Relaxed structures: P63/mmc GaS(0001) on R-3m GeSb2Te4(0001)

4 cells of GaS(0001) on 3 of GeSb2Te4(0001), with [2-1-10] along [10-10]; the film is strained by +3.1% and +3.1% in the plane and −1.7% along its normal. The learned potential PET-MAD placed the film on the substrate, for up to three pairs of terminations. DFT then relaxed up to 6 Å on each side of the interface, with the rest of the substrate held and the rest of the film rigid, and the same atoms of each slab alone.

The interface (24 Ga, 6 Ge, 24 S, 12 Sb and 24 Te atoms), relaxed in r2SCAN+rVV10:
90
Lattice="0 7.3783 0 -6.3898 -3.6891 0 0 0 61.44" pbc="T T F"
Te -6.388 -1.229 6.882
Te -2.128 -1.229 6.882
Te -4.258 2.46 6.882
Sb -6.384 1.232 8.581
Sb -2.124 1.232 8.581
Sb -4.254 4.921 8.581
Te -6.388 -3.687 10.591
Te -4.258 0.002 10.591
Te -2.129 3.691 10.591
Ge -2.13 -1.23 12.248
Ge -4.26 2.459 12.248
Ge 0 2.459 12.248
Te -4.26 -2.459 13.936
Te -2.13 1.23 13.936
Te 0 4.919 13.936
Sb -4.26 0 15.945
Sb 0 0 15.945
Sb -2.13 3.689 15.945
Te -2.13 -1.23 17.645
Te -4.26 2.459 17.645
Te 0 2.459 17.645
Te -4.26 -2.459 20.6
Te -2.13 1.23 20.6
Te 0 4.919 20.6
Sb -4.26 0 22.3
Sb 0 0 22.3
Sb -2.13 3.689 22.3
Te -2.13 -1.23 24.309
Te -4.26 2.459 24.309
Te 0 2.459 24.309
Ge -4.26 -2.459 25.997
Ge -2.13 1.23 25.997
Ge 0 4.919 25.997
Te -4.262 -0.009 27.672
Te -0.013 0.006 27.665
Te -2.122 3.694 27.666
Sb -2.138 -1.231 29.673
Sb -4.264 2.46 29.666
Sb 0 2.46 29.672
Te -6.366 1.241 31.36
Te -2.164 1.241 31.357
Te -4.265 4.902 31.371
S -4.293 -0.775 34.842
S -4.292 2.896 34.832
S -1.08 1.055 34.868
S -1.114 4.744 34.865
Ga -3.224 1.061 35.867
Ga -0.027 2.908 35.876
Ga -3.245 4.747 35.868
Ga -0.024 6.583 35.874
Ga -3.227 1.059 38.309
Ga -0.03 2.904 38.314
Ga -3.232 4.747 38.309
Ga -0.03 6.589 38.313
S -4.292 -0.787 39.33
S -1.097 1.058 39.33
S -4.292 2.902 39.33
S -1.097 4.747 39.33
S -3.231 1.062 42.446
S -0.036 2.907 42.446
S -3.231 4.751 42.446
S -0.036 6.596 42.446
Ga -4.295 -0.782 43.472
Ga -1.1 1.063 43.472
Ga -4.295 2.907 43.472
Ga -1.1 4.752 43.472
Ga -4.295 -0.786 45.913
Ga -1.1 1.059 45.913
Ga -4.295 2.903 45.913
Ga -1.1 4.748 45.913
S -3.229 1.059 46.938
S -0.034 2.904 46.938
S -3.229 4.748 46.938
S -0.034 6.593 46.938
S -4.289 -0.782 50.053
S -1.094 1.062 50.053
S -4.289 2.907 50.053
S -1.094 4.752 50.053
Ga -3.223 1.061 51.08
Ga -0.028 2.906 51.08
Ga -3.223 4.75 51.08
Ga -0.028 6.595 51.08
Ga -3.23 1.061 53.528
Ga -0.035 2.906 53.528
Ga -3.23 4.75 53.528
Ga -0.035 6.595 53.528
S -4.294 -0.783 54.562
S -1.099 1.062 54.562
S -4.294 2.906 54.562
S -1.099 4.751 54.562

The strained slab of P63/mmc GaS(0001) alone (24 Ga and 24 S atoms), relaxed in r2SCAN+rVV10:
48
Lattice="0 7.3783 0 -6.3898 -3.6891 0 0 0 33.6" pbc="T T F"
S -4.293 -0.785 6.954
S -1.098 1.059 6.954
S -4.293 2.904 6.954
S -1.098 4.748 6.953
Ga -3.228 1.059 7.975
Ga -0.033 2.904 7.975
Ga -3.228 4.748 7.975
Ga -0.033 6.593 7.975
Ga -3.226 1.061 10.417
Ga -0.031 2.905 10.417
Ga -3.226 4.75 10.417
Ga -0.031 6.594 10.417
S -4.291 -0.784 11.439
S -1.096 1.061 11.439
S -4.291 2.905 11.439
S -1.096 4.75 11.439
S -3.23 1.065 14.554
S -0.035 2.91 14.554
S -3.23 4.754 14.554
S -0.035 6.599 14.554
Ga -4.294 -0.779 15.58
Ga -1.099 1.066 15.58
Ga -4.294 2.91 15.58
Ga -1.099 4.755 15.58
Ga -4.294 -0.783 18.021
Ga -1.099 1.062 18.021
Ga -4.294 2.906 18.021
Ga -1.099 4.751 18.021
S -3.228 1.062 19.046
S -0.033 2.907 19.046
S -3.228 4.751 19.046
S -0.033 6.596 19.046
S -4.288 -0.779 22.162
S -1.093 1.065 22.162
S -4.288 2.91 22.162
S -1.093 4.755 22.162
Ga -3.222 1.064 23.188
Ga -0.028 2.909 23.188
Ga -3.222 4.753 23.188
Ga -0.028 6.598 23.188
Ga -3.229 1.064 25.636
Ga -0.034 2.909 25.636
Ga -3.229 4.753 25.636
Ga -0.034 6.598 25.636
S -4.293 -0.78 26.67
S -1.098 1.065 26.67
S -4.293 2.909 26.67
S -1.098 4.754 26.67
